Computed properties of Zr2As (I4/mmm)

Zr2As was built from Ti2As (I4/mmm; itself a constructed crystal) by replacing Ti by Zr.

The geometry is from r2SCAN (our DFT code, 500 eV cutoff) under symmetry constraints. Values from the hybrid HSE06 (our DFT code), PBEsol (our DFT code) and the machine-learned potential PET-OMat-S follow a separate relaxation.

Computing times, on virtual CPUs of a shared AMD EPYC server
Method | k-points | One run
r2SCAN (our DFT code) | 10×10×10 | 61 s on 1 CPU
PBEsol (our DFT code) | 10×10×10 | 28 s on 1 CPU
MS2 (VASP) | 10×10×10 | not given
MS-B86bl (VASP) | 10×10×10 | not given
HSE06 (our DFT code) | 8×8×8 | 35 s on 8 CPUs
PET-OMat-S | n/a | under 1 s on 1 CPU
One run is the wall time to compute the 6-atom cell from scratch, at fixed geometry with those k-points, plus any analysis of its bands, orbitals and charges, which differs between methods.

HSE06 tends to make a metal's bands too wide and its moments too large, so a GGA is often nearer to measurement. The density of states is a broadened average over interpolated bands, and can be 20% or more from the value at the Fermi level itself.

Property | r2SCAN | HSE06 | PBEsol | PET-OMat-S
Formation energy (eV/atom) | −1.019 | −1.037 | −0.981 | −0.890
Volume per atom (Å³) | 19.72 | 19.52 | 19.11 | 19.90
Bulk modulus (GPa) | n/a | 129 | 135 | 120
Density of states at E_F (states/eV per atom) | 0.58 | 0.49 | 0.60 | n/a
Shear modulus (GPa) | n/a | n/a | 54 | 59
Debye temperature from elasticity (K) | n/a | n/a | 336 | 352
Highest phonon at Γ (cm⁻¹) | 280 | 291 | 279 | 279

It has no band gap in r2SCAN, and the states at the Fermi level are mainly Zr d. It has none in HSE06 either.

At 0 K, r2SCAN finds no imaginary vibration at the zone centre.

data_Zr2As
_symmetry_space_group_name_H-M 'I4/mmm'
_symmetry_Int_Tables_number 139
_cell_length_a 3.944
_cell_length_b 3.944
_cell_length_c 15.219
_cell_angle_alpha 90
_cell_angle_beta 90
_cell_angle_gamma 90
loop_
_atom_site_label
_atom_site_fract_x
_atom_site_fract_y
_atom_site_fract_z
Zr1 0 0.5 0
Zr2 0 0 0.1793
As1 0 0 0.362